Relaxed structures from a DFT study of Al on Ga's site at the threading edge (a-type) dislocation in GaN (P63mc)

They can include metastable forms and reference structures, such as a clean host or a free molecule. Learned potentials proposed many of the starting structures, and made any amorphous part.

The defect in the dipole's cell (AlGa339N340, charge -2), relaxed in r2SCAN:
680
Lattice="27.1054 0 -0.0001 1.511 27.6512 -0.0001 0 0 10.3674" pbc="T T T"
Ga 4.121 4.728 0
Ga 7.869 4.746 0
Ga 19.523 7.011 0.001
Ga 22.72 7.033 0.001
Ga 16.336 7.073 0
Ga 17.976 9.807 0.006
Ga 21.075 9.773 0.006
Ga 14.912 9.943 0.005
Ga 24.165 9.851 0.006
Ga 27.195 10.043 0.005
Ga 11.897 10.129 0.005
Ga 3.013 10.372 0.001
Ga 8.97 10.413 0
Ga 19.521 12.547 0.008
Ga 22.579 12.568 0.008
Ga 16.498 12.692 0.006
Ga 25.589 12.764 0.006
Ga 13.503 12.896 0.005
Ga 1.444 13.055 0.005
Ga 10.528 13.122 0.005
Ga 4.452 13.263 0.005
Ga 7.516 13.284 0.005
Ga 18.053 15.421 0.006
Ga 24.02 15.465 0.006
Ga 15.081 15.664 0.006
Ga 26.98 15.766 0.006
Ga 12.082 15.862 0.007
Ga 2.895 15.971 0.008
Ga 9.048 16.013 0.008
Ga 5.97 16.053 0.007
Ga 16.737 18.415 0.009
Ga 25.326 18.476 0.01
Ga 13.704 18.604 0.007
Ga 1.269 18.681 0.008
Ga 10.626 18.745 0.007
Ga 4.377 18.794 0.007
Ga 7.508 18.814 0.007
Ga 18.851 21.11 0.004
Ga 23.21 21.132 0.002
Ga 15.578 21.285 0.001
Ga 26.499 21.331 0.001
Ga 12.342 21.445 0.002
Ga 2.654 21.486 0.002
Ga 9.119 21.54 0.003
Ga 5.892 21.556 0.002
Ga 21.032 23.694 0.005
Ga 17.528 23.892 0.003
Ga 24.545 23.91 0.003
Ga 14.146 24.074 0
Ga 27.948 24.097 0
Ga 4.197 24.24 -0.001
Ga 10.81 24.225 0
Ga 7.507 24.283 0
Ga 15.943 26.657 0
Ga 26.139 26.661 0
Ga 2.442 26.839 -0.001
Ga 12.556 26.835 -0.001
N 21.078 9.781 1.95
N 24.17 9.861 1.949
N 11.88 10.146 1.95
N 27.211 10.055 1.948
N 3.036 10.376 1.93
N 8.944 10.418 1.93
N 5.989 10.649 1.907
N 19.527 12.562 1.943
N 22.573 12.584 1.943
N 16.504 12.705 1.947
N 25.582 12.774 1.945
N 1.437 13.066 1.943
N 10.534 13.135 1.944
N 4.439 13.291 1.936
N 7.527 13.313 1.937
N 21.038 15.295 1.915
N 18.048 15.427 1.939
N 24.023 15.469 1.938
N 15.084 15.682 1.949
N 26.975 15.779 1.946
N 12.089 15.877 1.949
N 2.887 15.987 1.946
N 9.059 16.029 1.947
N 5.971 16.066 1.946
N 19.576 18.101 1.904
N 22.486 18.118 1.903
N 16.695 18.435 1.946
N 25.364 18.492 1.945
N 13.686 18.617 1.949
N 1.285 18.69 1.948
N 18.59 21.145 1.933
N 23.465 21.166 1.932
N 19.522 1.53 1.963
N 16.194 1.587 1.964
N 22.858 1.574 1.963
N 12.82 1.745 1.963
N 26.25 1.725 1.963
N 2.559 1.908 1.965
N 9.425 1.923 1.966
N 5.996 2.085 1.972
N 17.883 4.28 1.96
N 21.165 4.266 1.96
N 24.471 4.337 1.961
N 14.589 4.373 1.961
N 0.727 4.496 1.963
N 11.247 4.536 1.964
N 4.165 4.707 1.971
N 7.823 4.727 1.972
N 19.525 7.012 1.957
N 22.733 7.033 1.957
N 16.325 7.077 1.957
N 25.954 7.147 1.957
N 13.123 7.215 1.958
N 2.091 7.362 1.955
N 9.895 7.415 1.956
N 5.212 7.796 1.956
N 6.781 7.807 1.957
N 17.979 9.818 1.951
N 14.908 9.956 1.952
N 13.51 12.915 1.95
N 4.383 18.796 1.95
N 7.511 18.816 1.951
N 10.624 18.753 1.951
N 15.492 21.294 1.952
N 26.58 21.335 1.951
N 12.317 21.442 1.955
N 2.679 21.477 1.954
N 5.899 21.545 1.956
N 9.115 21.532 1.956
N 21.032 23.631 1.98
N 17.512 23.879 1.968
N 24.561 23.893 1.967
N 14.136 24.057 1.961
N 27.958 24.075 1.961
N 4.199 24.217 1.96
N 10.809 24.205 1.961
N 7.508 24.263 1.961
N 19.351 26.457 1.968
N 22.716 26.457 1.968
N 15.941 26.633 1.964
N 26.142 26.633 1.964
N 2.443 26.81 1.962
N 12.556 26.811 1.963
N 5.831 26.963 1.965
N 9.181 26.964 1.965
Ga 19.916 19.928 2.498
Ga 22.142 19.944 2.496
Ga 17.851 0.669 2.59
Ga 21.193 0.668 2.59
Ga 14.473 0.823 2.591
Ga 24.586 0.82 2.591
Ga 0.888 0.997 2.592
Ga 11.087 1.001 2.592
Ga 4.309 1.169 2.589
Ga 7.681 1.171 2.589
Ga 16.219 3.434 2.591
Ga 19.521 3.376 2.592
Ga 22.831 3.419 2.591
Ga 12.884 3.585 2.591
Ga 26.185 3.561 2.592
Ga 2.482 3.747 2.595
Ga 9.501 3.765 2.595
Ga 5.996 3.963 2.597
Ga 17.91 6.12 2.594
Ga 21.136 6.104 2.594
Ga 14.688 6.214 2.593
Ga 24.374 6.173 2.594
Ga 0.528 6.328 2.593
Ga 11.451 6.374 2.592
Ga 3.817 6.525 2.594
Ga 8.178 6.547 2.595
Ga 19.521 8.847 2.598
Ga 16.403 8.915 2.599
Ga 22.65 8.867 2.599
Ga 25.757 8.979 2.6
Ga 13.325 9.055 2.599
Ga 1.7 9.183 2.6
Ga 10.293 9.243 2.6
Ga 4.611 9.549 2.595
Ga 7.379 9.566 2.594
Ga 17.981 11.648 2.6
Ga 21.058 11.608 2.599
Ga 24.131 11.69 2.599
Ga 14.946 11.797 2.599
Ga 27.152 11.894 2.598
Ga 11.947 11.995 2.598
Ga 3.008 12.194 2.598
Ga 8.974 12.237 2.598
Ga 5.989 12.403 2.598
Ga 19.516 14.379 2.596
Ga 22.572 14.4 2.596
Ga 16.5 14.537 2.597
Ga 25.583 14.604 2.596
Ga 13.526 14.763 2.597
Ga 1.439 14.896 2.598
Ga 10.531 14.967 2.598
Ga 4.447 15.095 2.6
Ga 7.508 15.117 2.6
Ga 21.037 17.089 2.579
Ga 18.061 17.247 2.591
Ga 24.011 17.289 2.591
Ga 15.132 17.53 2.597
Ga 26.937 17.616 2.598
Ga 12.117 17.717 2.597
Ga 2.861 17.811 2.598
Ga 5.953 17.888 2.598
Ga 9.054 17.854 2.598
Ga 16.984 20.261 2.591
Ga 25.081 20.311 2.591
Ga 13.86 20.452 2.59
Ga 28.222 20.516 2.591
Ga 4.307 20.627 2.593
Ga 7.505 20.649 2.593
Ga 10.693 20.587 2.592
Ga 19.16 22.911 2.592
Ga 22.906 22.929 2.592
Ga 15.763 23.118 2.586
Ga 26.318 23.155 2.586
Ga 2.563 23.31 2.589
Ga 12.434 23.278 2.589
Ga 5.865 23.383 2.59
Ga 9.145 23.371 2.59
Ga 21.032 25.539 2.587
Ga 17.601 25.715 2.59
Ga 24.473 25.727 2.59
Ga 14.207 25.894 2.59
Ga 27.886 25.909 2.59
Ga 4.168 26.061 2.59
Ga 7.507 26.11 2.589
Ga 10.838 26.05 2.59
N 17.914 6.128 4.548
N 21.129 6.114 4.548
N 14.713 6.217 4.546
N 24.348 6.182 4.546
N 0.446 6.324 4.543
N 11.537 6.365 4.543
N 3.561 6.491 4.524
N 8.44 6.512 4.524
N 19.517 8.844 4.543
N 16.406 8.907 4.543
N 22.644 8.864 4.542
N 13.343 9.042 4.541
N 25.741 8.97 4.54
N 1.662 9.167 4.536
N 10.335 9.224 4.537
N 4.54 9.538 4.507
N 7.454 9.555 4.507
N 17.971 11.633 4.539
N 21.057 11.595 4.538
N 24.14 11.675 4.538
N 14.94 11.782 4.541
N 27.158 11.88 4.538
N 11.944 11.977 4.541
N 3.004 12.191 4.529
N 8.98 12.233 4.53
N 5.99 12.369 4.518
N 19.505 14.35 4.529
N 22.585 14.372 4.529
N 16.495 14.524 4.535
N 25.591 14.594 4.534
N 13.519 14.744 4.542
N 1.445 14.885 4.537
N 10.524 14.955 4.539
N 4.454 15.079 4.534
N 7.501 15.1 4.535
N 21.039 17.01 4.492
N 18.088 17.242 4.522
N 23.989 17.285 4.522
N 15.15 17.512 4.542
N 26.921 17.605 4.54
N 12.122 17.703 4.544
N 2.857 17.8 4.542
N 9.05 17.843 4.543
N 5.95 17.88 4.542
N 17.133 20.243 4.548
N 24.936 20.297 4.547
N 28.179 20.513 4.549
N 4.295 20.627 4.548
N 7.503 20.648 4.548
N 10.704 20.583 4.549
N 17.848 0.694 4.557
N 21.197 0.695 4.557
N 14.474 0.847 4.555
N 24.585 0.849 4.554
N 0.885 1.026 4.556
N 11.089 1.025 4.556
N 4.312 1.201 4.56
N 7.678 1.201 4.56
N 19.521 3.396 4.553
N 22.828 3.441 4.552
N 16.22 3.453 4.553
N 12.893 3.602 4.553
N 26.175 3.583 4.552
N 2.466 3.764 4.559
N 9.518 3.778 4.56
N 5.997 4.027 4.572
N 20.246 19.846 4.551
N 21.816 19.857 4.55
N 13.906 20.444 4.55
N 19.206 22.93 4.565
N 22.863 22.949 4.563
N 15.782 23.122 4.556
N 26.3 23.163 4.555
N 2.556 23.323 4.553
N 12.44 23.286 4.553
N 5.863 23.394 4.552
N 9.145 23.379 4.552
N 21.033 25.572 4.564
N 17.605 25.734 4.558
N 24.469 25.75 4.557
N 14.209 25.913 4.555
N 27.883 25.934 4.554
N 4.17 26.085 4.555
N 7.506 26.128 4.555
N 10.836 26.071 4.556
Ga 4.885 7.71 5.09
Ga 7.111 7.726 5.091
Ga 19.522 1.548 5.181
Ga 16.191 1.608 5.182
Ga 22.86 1.598 5.182
Ga 26.247 1.75 5.182
Ga 12.822 1.765 5.182
Ga 2.555 1.931 5.182
Ga 9.429 1.942 5.182
Ga 5.996 2.119 5.179
Ga 17.883 4.289 5.182
Ga 21.163 4.276 5.182
Ga 24.465 4.349 5.181
Ga 14.595 4.381 5.18
Ga 0.709 4.504 5.178
Ga 11.266 4.54 5.178
Ga 4.121 4.728 5.184
Ga 7.869 4.746 5.184
Ga 19.523 7.011 5.185
Ga 22.72 7.033 5.184
Ga 16.336 7.073 5.184
Ga 25.91 7.143 5.183
Ga 13.169 7.207 5.182
Ga 1.946 7.348 5.183
Ga 10.044 7.397 5.182
Ga 17.976 9.807 5.19
Ga 21.075 9.773 5.19
Ga 14.912 9.943 5.189
Ga 24.165 9.85 5.19
Ga 27.195 10.043 5.189
Ga 11.897 10.129 5.188
Ga 3.013 10.372 5.184
Ga 8.97 10.413 5.184
Ga 5.991 10.571 5.173
Ga 19.521 12.546 5.191
Ga 22.579 12.567 5.191
Ga 16.498 12.693 5.19
Ga 25.589 12.764 5.19
Ga 13.503 12.896 5.189
Ga 1.444 13.055 5.189
Ga 10.528 13.122 5.189
Ga 4.452 13.263 5.189
Ga 7.516 13.284 5.189
Ga 21.039 15.263 5.199
Ga 18.054 15.422 5.188
Ga 24.02 15.465 5.188
Ga 15.081 15.664 5.19
Ga 26.98 15.766 5.19
Ga 12.083 15.862 5.191
Ga 2.895 15.971 5.191
Ga 9.048 16.013 5.192
Ga 5.97 16.053 5.191
Ga 19.652 18.088 5.195
Ga 22.414 18.105 5.196
Ga 16.737 18.416 5.191
Ga 25.326 18.476 5.191
Ga 13.705 18.604 5.191
Ga 1.269 18.681 5.192
Ga 10.626 18.745 5.191
Ga 4.377 18.794 5.191
Ga 7.508 18.814 5.19
Ga 18.852 21.109 5.187
Ga 23.209 21.131 5.185
Ga 15.578 21.285 5.185
Ga 26.499 21.331 5.184
Ga 12.342 21.445 5.185
Ga 2.654 21.486 5.185
Ga 9.119 21.54 5.186
Ga 5.892 21.556 5.186
Ga 21.032 23.694 5.188
Ga 17.528 23.891 5.187
Ga 24.545 23.91 5.187
Ga 14.146 24.074 5.183
Ga 27.948 24.097 5.184
Ga 4.197 24.24 5.183
Ga 10.81 24.225 5.183
Ga 7.507 24.283 5.184
Ga 19.347 26.487 5.181
Ga 22.719 26.489 5.181
Ga 15.943 26.657 5.184
Ga 26.139 26.661 5.184
Ga 2.442 26.839 5.183
Ga 12.556 26.835 5.183
Ga 5.835 26.991 5.182
Ga 9.177 26.989 5.182
N 19.522 1.53 7.147
N 16.194 1.587 7.147
N 22.858 1.574 7.147
N 12.821 1.745 7.147
N 26.25 1.725 7.146
N 2.559 1.908 7.149
N 9.425 1.923 7.149
N 17.883 4.28 7.144
N 21.165 4.266 7.144
N 24.471 4.337 7.144
N 14.59 4.373 7.145
N 0.727 4.496 7.147
N 11.247 4.536 7.148
N 19.525 7.013 7.14
N 22.733 7.034 7.14
N 16.325 7.078 7.141
N 25.954 7.148 7.141
N 13.123 7.215 7.142
N 2.091 7.362 7.139
N 9.896 7.415 7.14
N 5.212 7.796 7.14
N 6.781 7.807 7.14
N 17.98 9.821 7.135
N 21.078 9.784 7.134
N 24.169 9.863 7.134
N 14.908 9.956 7.136
N 11.88 10.147 7.133
N 27.211 10.055 7.131
N 3.036 10.376 7.113
N 8.944 10.418 7.113
N 5.989 10.649 7.09
N 19.53 12.569 7.126
N 22.57 12.591 7.126
N 16.504 12.704 7.131
N 25.583 12.774 7.128
N 13.51 12.915 7.134
N 1.436 13.066 7.127
N 10.534 13.135 7.128
N 4.439 13.291 7.12
N 7.527 13.313 7.12
N 21.038 15.34 7.124
N 18.046 15.424 7.12
N 24.026 15.467 7.119
N 15.085 15.682 7.133
N 26.974 15.779 7.13
N 12.089 15.877 7.133
N 2.887 15.987 7.129
N 9.059 16.029 7.13
N 5.97 16.066 7.13
N 19.608 18.072 7.113
N 22.454 18.089 7.113
N 16.703 18.433 7.129
N 25.356 18.489 7.128
N 13.689 18.616 7.133
N 1.282 18.689 7.132
N 4.382 18.796 7.134
N 7.511 18.816 7.135
N 10.625 18.753 7.135
N 18.591 21.139 7.117
N 23.464 21.16 7.115
N 15.493 21.292 7.136
N 26.58 21.334 7.134
N 12.317 21.441 7.138
N 2.679 21.477 7.138
N 5.899 21.545 7.139
N 9.115 21.532 7.14
N 14.137 24.056 7.145
N 27.957 24.075 7.144
N 4.199 24.217 7.144
N 10.809 24.205 7.144
N 7.508 24.263 7.145
N 15.942 26.633 7.148
N 26.141 26.632 7.148
N 2.443 26.809 7.146
N 12.556 26.81 7.147
N 5.831 26.963 7.149
N 9.181 26.964 7.149
N 5.996 2.085 7.156
N 4.165 4.707 7.155
N 7.823 4.727 7.156
N 21.032 23.629 7.164
N 17.513 23.877 7.152
N 24.56 23.891 7.151
N 19.351 26.457 7.152
N 22.716 26.457 7.152
Ga 19.916 19.921 7.681
Ga 22.142 19.937 7.679
Ga 17.851 0.669 7.773
Ga 21.193 0.667 7.773
Ga 14.474 0.823 7.775
Ga 24.585 0.819 7.775
Ga 0.888 0.997 7.776
Ga 11.087 1.001 7.776
Ga 4.308 1.169 7.773
Ga 7.681 1.171 7.773
Ga 16.219 3.434 7.775
Ga 19.521 3.376 7.775
Ga 22.831 3.419 7.775
Ga 12.884 3.585 7.775
Ga 26.185 3.561 7.775
Ga 2.482 3.747 7.779
Ga 9.501 3.765 7.779
Ga 5.996 3.963 7.78
Ga 17.91 6.12 7.778
Ga 21.136 6.104 7.778
Ga 14.688 6.214 7.777
Ga 24.374 6.174 7.777
Ga 0.528 6.329 7.776
Ga 11.451 6.374 7.776
Ga 3.817 6.525 7.778
Ga 8.178 6.547 7.779
Ga 19.521 8.848 7.782
Ga 16.404 8.916 7.783
Ga 22.65 8.868 7.782
Ga 25.756 8.98 7.783
Ga 13.325 9.055 7.783
Ga 1.7 9.183 7.784
Ga 10.293 9.243 7.784
Ga 4.611 9.549 7.778
Ga 7.379 9.566 7.778
Ga 21.058 11.61 7.783
Ga 17.983 11.652 7.783
Ga 24.129 11.694 7.783
Ga 14.946 11.797 7.783
Ga 27.152 11.893 7.781
Ga 11.948 11.995 7.781
Ga 3.008 12.194 7.782
Ga 8.974 12.237 7.781
Ga 5.989 12.403 7.782
Ga 19.52 14.388 7.778
Ga 22.568 14.409 7.778
Ga 16.5 14.536 7.781
Ga 25.583 14.604 7.78
Ga 13.526 14.764 7.781
Ga 1.438 14.896 7.782
Ga 10.531 14.967 7.782
Ga 4.447 15.096 7.784
Ga 7.508 15.117 7.784
Al 21.037 17.095 7.756
Ga 18.067 17.243 7.775
Ga 24.006 17.285 7.775
Ga 15.137 17.53 7.78
Ga 26.933 17.616 7.781
Ga 12.119 17.717 7.781
Ga 2.86 17.811 7.782
Ga 5.952 17.888 7.782
Ga 9.054 17.854 7.782
Ga 16.985 20.26 7.776
Ga 25.081 20.309 7.775
Ga 13.861 20.451 7.774
Ga 28.222 20.516 7.774
Ga 4.307 20.627 7.776
Ga 7.505 20.649 7.777
Ga 10.693 20.587 7.776
Ga 19.161 22.908 7.776
Ga 22.905 22.926 7.775
Ga 15.763 23.117 7.77
Ga 26.318 23.154 7.77
Ga 2.562 23.31 7.772
Ga 12.435 23.277 7.772
Ga 5.865 23.383 7.774
Ga 9.145 23.371 7.774
Ga 21.032 25.538 7.771
Ga 17.601 25.714 7.773
Ga 24.472 25.726 7.773
Ga 14.208 25.893 7.774
Ga 27.885 25.909 7.774
Ga 4.168 26.06 7.773
Ga 7.507 26.11 7.773
Ga 10.838 26.05 7.773
N 21.039 17.014 9.623
N 17.848 0.695 9.741
N 21.197 0.695 9.741
N 14.474 0.848 9.738
N 24.585 0.849 9.738
N 0.885 1.026 9.739
N 11.089 1.025 9.74
N 4.312 1.201 9.744
N 7.678 1.201 9.744
N 19.521 3.396 9.736
N 22.828 3.441 9.736
N 16.22 3.453 9.736
N 12.893 3.602 9.736
N 26.175 3.583 9.736
N 2.466 3.764 9.743
N 9.518 3.778 9.743
N 17.914 6.128 9.731
N 21.129 6.114 9.731
N 14.713 6.217 9.73
N 24.348 6.182 9.73
N 0.446 6.324 9.727
N 11.537 6.365 9.727
N 3.561 6.491 9.708
N 8.44 6.512 9.708
N 19.518 8.844 9.726
N 16.406 8.907 9.726
N 22.644 8.864 9.726
N 13.343 9.042 9.725
N 25.741 8.97 9.723
N 1.662 9.167 9.72
N 10.335 9.224 9.721
N 4.54 9.538 9.69
N 7.454 9.555 9.691
N 17.971 11.633 9.722
N 21.057 11.596 9.722
N 24.139 11.675 9.721
N 14.94 11.782 9.724
N 27.158 11.88 9.722
N 11.944 11.977 9.725
N 3.004 12.191 9.713
N 8.98 12.233 9.714
N 5.99 12.369 9.702
N 19.502 14.35 9.71
N 22.588 14.371 9.71
N 16.494 14.524 9.72
N 25.592 14.594 9.719
N 13.518 14.744 9.726
N 1.445 14.885 9.721
N 10.524 14.955 9.723
N 4.454 15.079 9.718
N 7.501 15.1 9.719
N 18.083 17.239 9.706
N 23.993 17.282 9.705
N 15.15 17.513 9.725
N 26.921 17.605 9.723
N 12.121 17.703 9.728
N 2.857 17.8 9.725
N 9.05 17.843 9.727
N 5.95 17.88 9.726
N 20.247 19.853 9.731
N 21.815 19.864 9.73
N 17.133 20.243 9.732
N 24.936 20.296 9.731
N 13.906 20.444 9.734
N 28.179 20.513 9.733
N 4.295 20.627 9.732
N 7.503 20.648 9.732
N 10.704 20.583 9.733
N 19.206 22.93 9.748
N 22.863 22.95 9.747
N 15.782 23.122 9.74
N 26.3 23.163 9.739
N 2.556 23.323 9.736
N 12.44 23.286 9.737
N 5.863 23.394 9.736
N 9.145 23.379 9.736
N 21.033 25.573 9.748
N 17.605 25.734 9.741
N 24.469 25.75 9.741
N 14.209 25.913 9.739
N 27.883 25.934 9.738
N 4.17 26.085 9.739
N 7.506 26.128 9.738
N 10.835 26.071 9.739
N 5.997 4.027 9.756
Ga 4.885 7.71 10.274
Ga 7.111 7.726 10.274
Ga 19.522 1.548 10.365
Ga 16.191 1.608 10.365
Ga 22.86 1.598 10.365
Ga 26.247 1.75 10.366
Ga 12.822 1.765 10.366
Ga 2.555 1.931 10.366
Ga 9.429 1.942 10.365
Ga 5.996 2.119 10.363
Ga 17.883 4.289 10.366
Ga 21.163 4.276 10.366
Ga 24.465 4.349 10.364
Ga 14.595 4.381 10.364
Ga 0.709 4.504 10.362
Ga 11.266 4.54 10.361
Ga 25.91 7.143 10.366
Ga 13.169 7.207 10.365
Ga 1.946 7.348 10.366
Ga 10.044 7.397 10.366
Ga 5.991 10.571 10.357
Ga 21.039 15.27 10.36
Ga 19.655 18.088 10.357
Ga 22.41 18.105 10.357
Ga 19.347 26.488 10.365
Ga 22.719 26.489 10.365
Ga 5.835 26.991 10.365
Ga 9.177 26.989 10.365
